Relaxed point defects in AlZn2SiPSe4 (C222)

Each is one defect in a periodic cell, named by the atoms that it adds and removes. Nearby atoms may have rearranged, and its site needn't be the most stable one. Unless it was free, the lattice is the bulk crystal's, which may come from another functional.

Si in place of one Zn atom (Al8P8Se32Si9Zn15, charge +2), loosely relaxed in r2SCAN:
72
Lattice="0 0 -11.0649 10.5962 0 -5.5324 2.649 -13.8174 0" pbc="T T T"
Se 12.092 -9.645 -15.177
Se 9.356 -1.477 -15.135
Zn 10.555 -8.244 -13.88
Zn 7.882 -5.59 -13.828
Al 7.954 -0.005 -13.838
Se 6.699 -12.359 -12.545
Se 11.996 -12.358 -12.541
Se 9.076 -9.599 -12.466
Se 4.161 -4.201 -12.461
Se 9.436 -4.173 -12.504
Se 6.533 -1.447 -12.544
P 6.579 -6.893 -12.347
Al 7.959 -13.79 -11.073
Al 13.234 -13.797 -11.06
Zn 5.307 -10.977 -11.069
Zn 10.598 -10.975 -11.08
Si 2.592 -8.227 -11.054
Si 7.946 -8.17 -11.068
Si 10.586 -5.566 -11.107
Zn 2.734 -2.761 -11.068
Zn 7.934 -2.803 -11.07
Si 5.307 -5.563 -11.03
P 9.312 -6.892 -9.788
Se 6.814 -9.597 -9.67
Se 12.119 -9.592 -9.692
P 3.949 -6.921 -9.69
Se 3.894 -12.357 -9.611
Se 9.202 -12.348 -9.598
Se 1.233 -4.268 -9.557
Se 6.456 -4.177 -9.623
Se 9.351 -1.452 -9.597
Se 4.08 -1.421 -9.571
Al 5.3 -13.782 -8.298
Zn 5.328 -8.247 -8.256
Zn 10.601 -8.206 -8.311
Si 2.647 -5.653 -8.306
Zn 8.011 -5.595 -8.298
Al 7.94 -0.002 -8.304
Se 6.711 -12.353 -6.992
Se 11.993 -12.368 -7.004
Se 3.795 -9.648 -6.956
Se 9.083 -9.615 -6.957
Se 4.064 -4.28 -7.047
Se 6.535 -1.478 -7.009
Se 1.221 -1.426 -7.03
P 1.349 -6.922 -6.918
P 6.661 -6.916 -6.871
Se 9.537 -4.186 -6.882
Zn 10.577 -10.989 -5.553
Si 5.326 -5.682 -5.552
Zn 5.317 -10.984 -5.514
Si 2.704 -8.226 -5.548
Si 7.948 -8.221 -5.536
Si 10.574 -5.685 -5.514
Zn 2.567 -2.762 -5.533
Zn 7.939 -2.834 -5.538
Al 5.301 -0.008 -5.54
Al 10.589 0 -5.533
P 3.974 -6.906 -4.241
P 9.227 -6.909 -4.199
Se 6.358 -4.183 -4.18
Se 3.899 -12.363 -4.056
Se 9.195 -12.379 -4.073
Se 6.82 -9.62 -4.114
Se 1.133 -4.197 -4.148
Se 4.043 -1.476 -4.084
Zn 5.304 -8.207 -2.772
Zn 2.645 -5.609 -2.774
Al 2.648 -0.009 -2.765
Se 3.779 -9.587 -1.38
Se 1.253 -1.476 -1.448
P 1.325 -6.909 -1.301

Si in place of one Zn atom (Al8P8Se32Si9Zn15, charge +1, atomic moments summing to 0.5 μB), relaxed in r2SCAN:
72
Lattice="0 0 -11.0649 10.5962 0 -5.5324 2.649 -13.8174 0" pbc="T T T"
Se 12.103 -9.641 -15.177
Se 9.356 -1.466 -15.141
Zn 10.601 -8.204 -13.88
Zn 7.943 -5.606 -13.799
Al 7.952 -0.01 -13.836
Se 6.691 -12.359 -12.533
Se 11.998 -12.37 -12.536
Se 9.088 -9.584 -12.483
Se 4.148 -4.201 -12.473
Se 9.472 -4.179 -12.49
Se 6.541 -1.455 -12.533
P 6.594 -6.896 -12.345
Al 7.946 -13.808 -11.069
Zn 5.305 -10.96 -11.055
Zn 10.593 -10.965 -11.085
Si 7.946 -8.18 -11.067
Si 10.613 -5.575 -11.094
Zn 2.655 -2.836 -11.068
Zn 7.932 -2.848 -11.067
Al 10.592 -0.006 -11.068
Si 2.581 -8.183 -11.037
Si 5.277 -5.579 -11.042
P 9.3 -6.895 -9.791
Se 6.807 -9.585 -9.65
Se 12.127 -9.578 -9.718
P 3.903 -6.867 -9.666
Se 1.075 -4.296 -9.714
Se 3.899 -12.366 -9.606
Se 9.195 -12.356 -9.604
Se 6.415 -4.186 -9.637
Se 4.046 -1.455 -9.601
Se 9.338 -1.46 -9.605
Al 5.299 -13.813 -8.302
Zn 5.296 -8.205 -8.255
Zn 10.593 -8.218 -8.328
Zn 7.948 -5.611 -8.334
Si 2.651 -5.468 -8.297
Al 7.942 0.001 -8.304
Se 6.702 -12.368 -7.001
Se 11.998 -12.365 -7.003
Se 3.797 -9.646 -6.954
Se 9.087 -9.636 -6.958
Se 9.433 -4.178 -7.002
Se 1.25 -1.462 -7.01
Se 6.537 -1.463 -7.004
P 1.393 -6.868 -6.933
P 11.89 -6.916 -6.86
Se 4.224 -4.29 -6.887
P 6.657 -6.924 -6.839
Si 2.721 -8.183 -5.567
Si 10.489 -5.66 -5.618
Zn 5.317 -10.98 -5.522
Zn 10.59 -10.976 -5.548
Si 7.951 -8.234 -5.536
Si 5.4 -5.661 -5.452
Zn 2.637 -2.832 -5.537
Zn 7.945 -2.849 -5.543
Al 5.299 -0.005 -5.536
Al 10.594 0 -5.537
P 4.001 -6.915 -4.206
P 9.236 -6.921 -4.226
Se 3.897 -12.374 -4.071
Se 9.203 -12.378 -4.072
Se 6.815 -9.635 -4.112
Se 1.147 -4.197 -4.131
Se 6.462 -4.176 -4.075
Se 4.05 -1.467 -4.073
Zn 2.644 -5.622 -2.77
Al 2.647 -0.006 -2.767
Zn 5.307 -8.22 -2.747
Se 1.245 -1.469 -1.463
Se 3.767 -9.579 -1.356

Si in place of one Al atom (Al7P8Se32Si9Zn16, charge +1), relaxed in r2SCAN:
72
Lattice="0 0 -11.0649 10.5962 0 -5.5324 2.649 -13.8174 0" pbc="T T T"
Al 10.577 -0.047 -16.567
Se 12.125 -9.635 -15.186
Se 9.303 -1.472 -15.11
Zn 10.604 -8.213 -13.827
Zn 7.946 -5.61 -13.842
Al 7.894 0 -13.831
Se 11.96 -12.347 -12.559
Se 6.682 -12.368 -12.505
Se 9.065 -9.615 -12.475
Se 4.164 -4.19 -12.471
Se 9.471 -4.19 -12.481
Se 6.508 -1.449 -12.492
P 6.62 -6.9 -12.38
P 11.918 -6.907 -12.375
Al 13.224 -13.775 -11.099
Zn 5.336 -10.902 -11.061
Zn 10.602 -10.914 -11.065
Si 2.65 -8.202 -11.065
Si 7.947 -8.179 -11.068
Si 5.294 -5.617 -11.063
Si 10.593 -5.617 -11.069
Zn 2.604 -2.924 -11.067
Zn 7.94 -2.874 -11.066
Al 7.961 -13.774 -11.033
P 3.971 -6.911 -9.761
P 9.267 -6.898 -9.754
Se 6.412 -4.186 -9.651
Se 9.233 -12.349 -9.577
Se 6.841 -9.611 -9.643
Se 12.127 -9.622 -9.645
Se 1.102 -4.217 -9.64
Se 9.378 -1.45 -9.643
Se 3.946 -12.396 -9.532
Se 3.991 -1.428 -9.535
Zn 5.301 -8.202 -8.308
Zn 10.594 -8.207 -8.313
Zn 2.645 -5.621 -8.302
Zn 7.936 -5.608 -8.295
Si 2.647 0.001 -8.313
Al 7.998 0 -8.304
Se 6.642 -12.409 -7.071
Se 1.309 -1.417 -7.071
Se 12.031 -12.375 -6.961
Se 3.757 -9.603 -6.958
Se 4.193 -4.22 -6.962
Se 6.586 -1.471 -7.025
Se 9.072 -9.632 -6.948
Se 9.476 -4.206 -6.949
P 6.62 -6.917 -6.843
P 11.92 -6.921 -6.847
Al 5.315 -0.049 -5.562
Zn 5.257 -10.91 -5.549
Zn 10.601 -10.941 -5.538
Si 2.64 -8.186 -5.524
Si 7.947 -8.201 -5.537
Si 5.303 -5.634 -5.524
Si 10.588 -5.64 -5.538
Zn 2.687 -2.919 -5.548
Zn 7.937 -2.908 -5.532
P 3.971 -6.91 -4.215
P 9.273 -6.924 -4.219
Se 3.907 -12.368 -4.099
Se 9.165 -12.374 -4.112
Se 6.811 -9.639 -4.142
Se 1.128 -4.183 -4.137
Se 6.408 -4.201 -4.109
Se 4.032 -1.459 -4.097
Zn 5.306 -8.211 -2.769
Zn 2.639 -5.608 -2.768
Al 2.648 0.001 -2.773
Se 3.785 -9.634 -1.403
Se 1.263 -1.454 -1.443
